Relaxed structures from a DFT study of the reaction PH3(g) + H* → PH2* + H2(g) (exchange with a surface group; the two bonds swap partners) at a surface Ge atom on H-covered Ge(001)-2×1

They can include metastable forms and reference structures, such as a clean host or a free molecule. Learned potentials proposed many of the starting structures, and made any amorphous part.

A slab (Ge112H51P), relaxed in r2SCAN+rVV10 with the first 64 atoms held:
164
Lattice="16.001 0 0 0 16.001 0 0 0 27.5" pbc="T T F"
H 2 0.829 6
H 6 0.829 6
H 10.001 0.829 6
H 14.001 0.829 6
H 2 3.171 6
H 6 3.171 6
H 10.001 3.171 6
H 14.001 3.171 6
H 2 4.829 6
H 6 4.829 6
H 10.001 4.829 6
H 14.001 4.829 6
H 2 7.171 6
H 6 7.171 6
H 10.001 7.171 6
H 14.001 7.171 6
H 2 8.83 6
H 6 8.83 6
H 10.001 8.83 6
H 14.001 8.83 6
H 2 11.172 6
H 6 11.172 6
H 10.001 11.172 6
H 14.001 11.172 6
H 2 12.83 6
H 6 12.83 6
H 10.001 12.83 6
H 14.001 12.83 6
H 2 15.172 6
H 6 15.172 6
H 10.001 15.172 6
H 14.001 15.172 6
Ge 2 2 7
Ge 6 2 7
Ge 10.001 2 7
Ge 14.001 2 7
Ge 2 6 7
Ge 6 6 7
Ge 10.001 6 7
Ge 14.001 6 7
Ge 2 10.001 7
Ge 6 10.001 7
Ge 10.001 10.001 7
Ge 14.001 10.001 7
Ge 2 14.001 7
Ge 6 14.001 7
Ge 10.001 14.001 7
Ge 14.001 14.001 7
Ge 0 2 8.414
Ge 4 2 8.414
Ge 8.001 2 8.414
Ge 12.001 2 8.414
Ge 0 6 8.414
Ge 4 6 8.414
Ge 8.001 6 8.414
Ge 12.001 6 8.414
Ge 0 10.001 8.414
Ge 4 10.001 8.414
Ge 8.001 10.001 8.414
Ge 12.001 10.001 8.414
Ge 0 14.001 8.414
Ge 4 14.001 8.414
Ge 8.001 14.001 8.414
Ge 12.001 14.001 8.414
Ge 4.032 0 9.822
Ge 7.968 0 9.822
Ge 12.032 -0.001 9.821
Ge 15.97 0 9.821
Ge 4.033 4.001 9.825
Ge 7.967 4.001 9.825
Ge 12.03 4 9.822
Ge 15.971 4 9.822
Ge 4.033 8 9.824
Ge 7.968 8 9.825
Ge 12.03 8 9.822
Ge 15.971 8 9.822
Ge 4.032 12 9.823
Ge 7.968 12.001 9.823
Ge 12.031 12.001 9.82
Ge 15.97 12.001 9.82
Ge 2 -0.001 11.148
Ge 10 -0.001 11.148
Ge 2 12.001 11.148
Ge 10 12.001 11.148
Ge 2.001 4.002 11.151
Ge 9.999 4.002 11.151
Ge 2.001 7.998 11.152
Ge 9.999 7.997 11.152
Ge 6 0.001 11.322
Ge 14 -0.001 11.317
Ge 6 4.007 11.329
Ge 14.001 3.998 11.315
Ge 6 7.996 11.327
Ge 14.001 8 11.316
Ge 6 11.999 11.323
Ge 14.001 12.004 11.314
Ge 1.998 1.999 12.51
Ge 10.002 1.999 12.51
Ge 2.006 5.999 12.52
Ge 9.993 5.999 12.52
Ge 1.999 10.001 12.51
Ge 10.001 10.001 12.511
Ge 2 14.001 12.512
Ge 10 14.001 12.512
Ge 6 2.002 12.784
Ge 14 1.998 12.777
Ge 6 6.003 12.805
Ge 14 5.997 12.774
Ge 6 9.998 12.787
Ge 14.001 10.005 12.771
Ge 6 14.001 12.785
Ge 14 14.001 12.779
Ge 0.115 1.998 14.068
Ge 3.879 1.999 14.069
Ge 8.121 2 14.07
Ge 11.885 1.997 14.068
Ge 0.112 5.997 14.064
Ge 3.881 6.001 14.097
Ge 8.119 6.001 14.097
Ge 11.887 5.997 14.064
Ge 0.111 10.006 14.063
Ge 3.878 10.002 14.074
Ge 8.122 10.001 14.075
Ge 11.889 10.006 14.063
Ge 0.116 14.001 14.07
Ge 3.881 14.001 14.074
Ge 8.119 14.001 14.074
Ge 11.883 14.001 14.07
Ge 0.749 0 15.331
Ge 3.244 0 15.333
Ge 8.755 0.001 15.333
Ge 11.25 -0.001 15.332
Ge 0.741 3.998 15.328
Ge 3.235 3.991 15.336
Ge 8.764 3.992 15.337
Ge 11.258 3.998 15.329
Ge 0.728 8.003 15.321
Ge 3.218 8.008 15.333
Ge 8.782 8.007 15.334
Ge 11.273 8.002 15.321
Ge 0.747 12.001 15.331
Ge 3.243 12.001 15.334
Ge 8.757 12.001 15.334
Ge 11.253 12.001 15.331
H 0.212 0 16.773
H 3.78 0.003 16.775
H 8.22 0.002 16.775
H 11.787 0 16.774
H 0.202 3.996 16.769
H 3.755 3.961 16.783
H 8.244 3.963 16.784
H 11.797 3.998 16.77
H 0.192 8.004 16.763
H 3.708 8.04 16.791
H 8.293 8.034 16.792
H 11.808 8.004 16.763
H 0.209 11.998 16.772
H 3.777 12 16.777
H 8.223 11.999 16.777
H 11.79 12 16.773
P 5.984 6.347 17.452
H 6.009 7.631 18.053
H 6.995 5.83 18.303
H 4.922 5.885 18.273

A slab (Ge112H51P), relaxed in r2SCAN+rVV10 with the first 64 atoms held:
164
Lattice="16.001 0 0 0 16.001 0 0 0 27.5" pbc="T T F"
H 2 0.829 6
H 6 0.829 6
H 10.001 0.829 6
H 14.001 0.829 6
H 2 3.171 6
H 6 3.171 6
H 10.001 3.171 6
H 14.001 3.171 6
H 2 4.829 6
H 6 4.829 6
H 10.001 4.829 6
H 14.001 4.829 6
H 2 7.171 6
H 6 7.171 6
H 10.001 7.171 6
H 14.001 7.171 6
H 2 8.83 6
H 6 8.83 6
H 10.001 8.83 6
H 14.001 8.83 6
H 2 11.172 6
H 6 11.172 6
H 10.001 11.172 6
H 14.001 11.172 6
H 2 12.83 6
H 6 12.83 6
H 10.001 12.83 6
H 14.001 12.83 6
H 2 15.172 6
H 6 15.172 6
H 10.001 15.172 6
H 14.001 15.172 6
Ge 2 2 7
Ge 6 2 7
Ge 10.001 2 7
Ge 14.001 2 7
Ge 2 6 7
Ge 6 6 7
Ge 10.001 6 7
Ge 14.001 6 7
Ge 2 10.001 7
Ge 6 10.001 7
Ge 10.001 10.001 7
Ge 14.001 10.001 7
Ge 2 14.001 7
Ge 6 14.001 7
Ge 10.001 14.001 7
Ge 14.001 14.001 7
Ge 0 2 8.414
Ge 4 2 8.414
Ge 8.001 2 8.414
Ge 12.001 2 8.414
Ge 0 6 8.414
Ge 4 6 8.414
Ge 8.001 6 8.414
Ge 12.001 6 8.414
Ge 0 10.001 8.414
Ge 4 10.001 8.414
Ge 8.001 10.001 8.414
Ge 12.001 10.001 8.414
Ge 0 14.001 8.414
Ge 4 14.001 8.414
Ge 8.001 14.001 8.414
Ge 12.001 14.001 8.414
Ge 4.031 0 9.822
Ge 7.969 0 9.823
Ge 12.032 0 9.823
Ge 15.969 0 9.822
Ge 4.031 4 9.823
Ge 7.969 4 9.823
Ge 12.032 4 9.822
Ge 15.97 3.999 9.822
Ge 4.032 8.001 9.824
Ge 7.969 8.001 9.824
Ge 12.031 8 9.823
Ge 15.97 8.001 9.823
Ge 4.032 12 9.824
Ge 7.968 12 9.824
Ge 12.031 12 9.823
Ge 15.97 12 9.823
Ge 1.999 0.001 11.149
Ge 1.999 4 11.149
Ge 10.001 3.999 11.149
Ge 10 -0.001 11.15
Ge 2 8.002 11.15
Ge 10 8 11.152
Ge 2 12.001 11.151
Ge 9.999 11.999 11.151
Ge 6 0.001 11.32
Ge 14 0 11.32
Ge 6 4.001 11.321
Ge 14.001 3.998 11.319
Ge 6 8.002 11.323
Ge 14 8 11.32
Ge 5.999 11.999 11.323
Ge 14 12.001 11.32
Ge 2 2 12.513
Ge 10 1.999 12.513
Ge 1.997 6 12.51
Ge 10 5.998 12.512
Ge 2 10.001 12.517
Ge 9.998 10 12.517
Ge 1.997 14.002 12.511
Ge 9.999 14 12.513
Ge 5.999 2 12.784
Ge 14.001 1.999 12.783
Ge 6 6.001 12.783
Ge 14 5.998 12.779
Ge 5.998 10 12.79
Ge 14.001 10.001 12.781
Ge 5.998 14.002 12.782
Ge 13.999 14.001 12.782
Ge 0.118 2 14.072
Ge 3.882 1.999 14.075
Ge 8.117 2 14.073
Ge 11.882 1.999 14.073
Ge 0.115 5.999 14.07
Ge 3.879 5.999 14.067
Ge 8.119 5.999 14.072
Ge 11.883 5.998 14.07
Ge 0.116 10.002 14.074
Ge 3.879 10.002 14.082
Ge 8.118 9.998 14.08
Ge 11.884 10 14.073
Ge 0.116 14.002 14.072
Ge 3.879 14.002 14.068
Ge 8.116 14.001 14.071
Ge 11.881 14 14.072
Ge 0.75 0 15.334
Ge 8.752 -0.001 15.334
Ge 11.247 -0.001 15.334
Ge 0.751 4 15.333
Ge 3.247 4.002 15.333
Ge 8.752 4 15.334
Ge 11.248 4 15.334
Ge 0.744 7.999 15.332
Ge 3.24 7.994 15.331
Ge 8.759 7.996 15.334
Ge 11.254 7.998 15.331
Ge 0.748 12.003 15.335
Ge 3.244 12.008 15.336
Ge 8.752 12.002 15.335
Ge 11.25 12.001 15.335
Ge 3.246 15.999 15.334
H 5.851 9.896 16.713
H 0.214 0 16.776
H 11.782 0 16.776
H 0.214 3.999 16.775
H 3.785 4.011 16.774
H 8.215 3.999 16.776
H 11.785 4.001 16.776
H 0.211 7.997 16.775
H 3.766 7.979 16.777
H 8.235 7.988 16.78
H 11.791 7.996 16.773
H 0.21 12.004 16.776
H 3.78 12.023 16.777
H 8.219 12.009 16.777
H 11.785 12.005 16.777
H 3.783 15.996 16.776
H 8.216 15.997 16.776
P 5.642 9.812 18.117
H 6.132 8.481 18.186
H 6.912 10.377 18.411

A slab (Ge112H51P), relaxed in r2SCAN+rVV10 with the first 64 atoms held:
164
Lattice="16.001 0 0 0 16.001 0 0 0 27.5" pbc="T T F"
H 2 0.829 6
H 6 0.829 6
H 10.001 0.829 6
H 14.001 0.829 6
H 2 3.171 6
H 6 3.171 6
H 10.001 3.171 6
H 14.001 3.171 6
H 2 4.829 6
H 6 4.829 6
H 10.001 4.829 6
H 14.001 4.829 6
H 2 7.171 6
H 6 7.171 6
H 10.001 7.171 6
H 14.001 7.171 6
H 2 8.83 6
H 6 8.83 6
H 10.001 8.83 6
H 14.001 8.83 6
H 2 11.172 6
H 6 11.172 6
H 10.001 11.172 6
H 14.001 11.172 6
H 2 12.83 6
H 6 12.83 6
H 10.001 12.83 6
H 14.001 12.83 6
H 2 15.172 6
H 6 15.172 6
H 10.001 15.172 6
H 14.001 15.172 6
Ge 2 2 7
Ge 6 2 7
Ge 10.001 2 7
Ge 14.001 2 7
Ge 2 6 7
Ge 6 6 7
Ge 10.001 6 7
Ge 14.001 6 7
Ge 2 10.001 7
Ge 6 10.001 7
Ge 10.001 10.001 7
Ge 14.001 10.001 7
Ge 2 14.001 7
Ge 6 14.001 7
Ge 10.001 14.001 7
Ge 14.001 14.001 7
Ge 0 2 8.414
Ge 4 2 8.414
Ge 8.001 2 8.414
Ge 12.001 2 8.414
Ge 0 6 8.414
Ge 4 6 8.414
Ge 8.001 6 8.414
Ge 12.001 6 8.414
Ge 0 10.001 8.414
Ge 4 10.001 8.414
Ge 8.001 10.001 8.414
Ge 12.001 10.001 8.414
Ge 0 14.001 8.414
Ge 4 14.001 8.414
Ge 8.001 14.001 8.414
Ge 12.001 14.001 8.414
Ge 4.031 0 9.821
Ge 7.968 0.001 9.821
Ge 12.033 0.001 9.82
Ge 15.97 0 9.821
Ge 4.031 4 9.821
Ge 7.968 4 9.821
Ge 12.033 3.999 9.82
Ge 15.97 4 9.821
Ge 4.032 8.001 9.823
Ge 7.97 8.002 9.824
Ge 12.03 8.002 9.824
Ge 15.968 8.001 9.823
Ge 4.032 12 9.823
Ge 7.97 12 9.824
Ge 12.03 11.999 9.824
Ge 15.968 12 9.823
Ge 2 0 11.148
Ge 10.001 0.002 11.143
Ge 2 4 11.148
Ge 10.001 3.999 11.143
Ge 1.999 8.001 11.148
Ge 1.999 12.001 11.148
Ge 10 8.005 11.154
Ge 9.999 11.996 11.154
Ge 5.999 0.001 11.317
Ge 14.002 0.001 11.318
Ge 5.999 4 11.317
Ge 14.002 4 11.318
Ge 6.001 8.002 11.322
Ge 13.999 8.002 11.322
Ge 6.001 11.999 11.322
Ge 13.999 11.999 11.322
Ge 2 2 12.511
Ge 10 2 12.509
Ge 2 6 12.511
Ge 10.002 5.997 12.504
Ge 1.998 10.001 12.512
Ge 9.996 10 12.531
Ge 2 14.001 12.511
Ge 10.002 14.004 12.504
Ge 6 2 12.78
Ge 14 2 12.781
Ge 5.999 5.999 12.778
Ge 14 5.999 12.779
Ge 6.004 10.001 12.791
Ge 13.994 10 12.79
Ge 5.999 14.002 12.778
Ge 14 14.002 12.779
Ge 0.117 2 14.07
Ge 3.882 2 14.07
Ge 8.118 2 14.069
Ge 11.882 2 14.069
Ge 0.117 6 14.069
Ge 3.882 6 14.07
Ge 8.119 5.997 14.059
Ge 11.882 6 14.065
Ge 0.116 10.001 14.072
Ge 3.88 10 14.071
Ge 8.116 10 14.1
Ge 11.879 10 14.094
Ge 0.117 14.001 14.07
Ge 3.883 14.001 14.07
Ge 8.119 14.005 14.058
Ge 11.882 14.002 14.064
Ge 0.752 0 15.331
Ge 3.248 0 15.331
Ge 11.248 -0.001 15.326
Ge 0.752 4.001 15.331
Ge 3.247 4 15.331
Ge 8.753 4.002 15.325
Ge 11.248 4.001 15.327
Ge 0.751 8 15.331
Ge 3.246 8 15.331
Ge 8.751 7.982 15.34
Ge 11.248 7.988 15.343
Ge 0.751 12.001 15.331
Ge 3.247 12.001 15.331
Ge 8.751 12.019 15.339
Ge 11.248 12.014 15.341
Ge 8.753 15.999 15.326
H 0.217 -0.001 16.773
H 3.783 0.001 16.773
H 0.217 4 16.773
H 3.783 4.001 16.773
H 8.216 4.006 16.767
H 11.783 4.004 16.769
H 8.194 7.926 16.774
H 0.216 7.998 16.774
H 3.781 7.999 16.774
H 11.799 7.957 16.778
H 0.217 12.002 16.774
H 3.782 12.002 16.774
H 11.8 12.047 16.775
H 8.193 12.075 16.772
H 8.217 15.992 16.768
H 11.783 15.999 16.769
P 9.736 10.018 18.405
H 8.392 10.029 18.856
H 10.13 9.011 19.326
H 10.125 11.084 19.259

A slab (Ge112H49P), relaxed in r2SCAN+rVV10 with the first 64 atoms held:
162
Lattice="16.001 0 0 0 16.001 0 0 0 27.5" pbc="T T F"
H 2 0.829 6
H 6 0.829 6
H 10.001 0.829 6
H 14.001 0.829 6
H 2 3.171 6
H 6 3.171 6
H 10.001 3.171 6
H 14.001 3.171 6
H 2 4.829 6
H 6 4.829 6
H 10.001 4.829 6
H 14.001 4.829 6
H 2 7.171 6
H 6 7.171 6
H 10.001 7.171 6
H 14.001 7.171 6
H 2 8.83 6
H 6 8.83 6
H 10.001 8.83 6
H 14.001 8.83 6
H 2 11.172 6
H 6 11.172 6
H 10.001 11.172 6
H 14.001 11.172 6
H 2 12.83 6
H 6 12.83 6
H 10.001 12.83 6
H 14.001 12.83 6
H 2 15.172 6
H 6 15.172 6
H 10.001 15.172 6
H 14.001 15.172 6
Ge 2 2 7
Ge 6 2 7
Ge 10.001 2 7
Ge 14.001 2 7
Ge 2 6 7
Ge 6 6 7
Ge 10.001 6 7
Ge 14.001 6 7
Ge 2 10.001 7
Ge 6 10.001 7
Ge 10.001 10.001 7
Ge 14.001 10.001 7
Ge 2 14.001 7
Ge 6 14.001 7
Ge 10.001 14.001 7
Ge 14.001 14.001 7
Ge 0 2 8.414
Ge 4 2 8.414
Ge 8.001 2 8.414
Ge 12.001 2 8.414
Ge 0 6 8.414
Ge 4 6 8.414
Ge 8.001 6 8.414
Ge 12.001 6 8.414
Ge 0 10.001 8.414
Ge 4 10.001 8.414
Ge 8.001 10.001 8.414
Ge 12.001 10.001 8.414
Ge 0 14.001 8.414
Ge 4 14.001 8.414
Ge 8.001 14.001 8.414
Ge 12.001 14.001 8.414
Ge 4.031 0 9.822
Ge 7.969 0 9.823
Ge 12.032 0 9.823
Ge 15.969 0 9.823
Ge 4.032 4 9.822
Ge 7.969 4 9.822
Ge 12.033 4 9.822
Ge 15.97 4 9.823
Ge 4.031 8 9.822
Ge 7.969 8.001 9.822
Ge 12.032 8 9.822
Ge 15.969 8.001 9.823
Ge 4.03 12.001 9.821
Ge 7.969 12.001 9.822
Ge 12.033 12.001 9.822
Ge 15.969 12.001 9.823
Ge 2 0 11.149
Ge 10.001 0 11.149
Ge 2 4 11.149
Ge 10.002 3.999 11.148
Ge 2 8.001 11.149
Ge 10.001 8 11.148
Ge 2 12.001 11.149
Ge 10.001 12.001 11.147
Ge 6 0 11.32
Ge 14 0 11.321
Ge 6 4 11.32
Ge 14.001 4 11.321
Ge 6 8.001 11.319
Ge 14.001 8 11.321
Ge 5.999 12.002 11.318
Ge 14.001 12 11.32
Ge 2 2 12.512
Ge 10.001 2 12.512
Ge 2.001 6.001 12.513
Ge 10.004 5.999 12.51
Ge 2 10.001 12.512
Ge 10.002 10 12.511
Ge 2 14.001 12.512
Ge 10 14 12.511
Ge 6.001 2 12.782
Ge 14 2 12.783
Ge 6 6 12.781
Ge 14.001 6 12.783
Ge 5.997 10.002 12.778
Ge 14 10.001 12.783
Ge 5.999 14.001 12.781
Ge 14 14 12.783
Ge 0.118 2 14.072
Ge 3.882 2 14.071
Ge 8.118 2.001 14.072
Ge 11.882 2 14.073
Ge 0.119 6 14.072
Ge 3.883 6 14.072
Ge 8.121 5.997 14.066
Ge 11.883 5.998 14.074
Ge 0.118 10.001 14.072
Ge 3.882 10.001 14.072
Ge 8.115 10.001 14.064
Ge 11.882 10 14.073
Ge 0.118 14.001 14.072
Ge 3.882 14.001 14.071
Ge 8.118 14.001 14.07
Ge 11.881 14 14.072
Ge 0.753 0 15.333
Ge 3.248 0 15.332
Ge 8.752 -0.001 15.332
Ge 11.247 -0.001 15.333
Ge 0.753 4 15.333
Ge 3.249 4 15.333
Ge 8.751 4 15.335
Ge 11.246 4 15.336
Ge 0.752 8.001 15.332
Ge 3.248 8.001 15.332
Ge 8.741 7.999 15.339
Ge 11.242 7.999 15.331
Ge 0.753 12.001 15.333
Ge 3.248 12.001 15.333
Ge 8.75 11.998 15.329
Ge 11.245 11.999 15.333
H 0.217 -0.001 16.775
H 3.784 0 16.775
H 11.782 -0.001 16.775
H 0.218 4 16.775
H 3.785 4 16.775
H 8.212 3.998 16.775
H 11.783 4 16.777
H 0.219 8 16.776
H 3.779 8.002 16.776
H 11.771 8.003 16.777
H 0.217 12 16.775
H 3.784 12.001 16.775
H 8.214 12.002 16.772
H 11.778 12 16.777
H 8.216 15.999 16.774
H 6.61 7.984 17.168
P 7.975 7.847 17.542
H 8.116 9.239 17.794
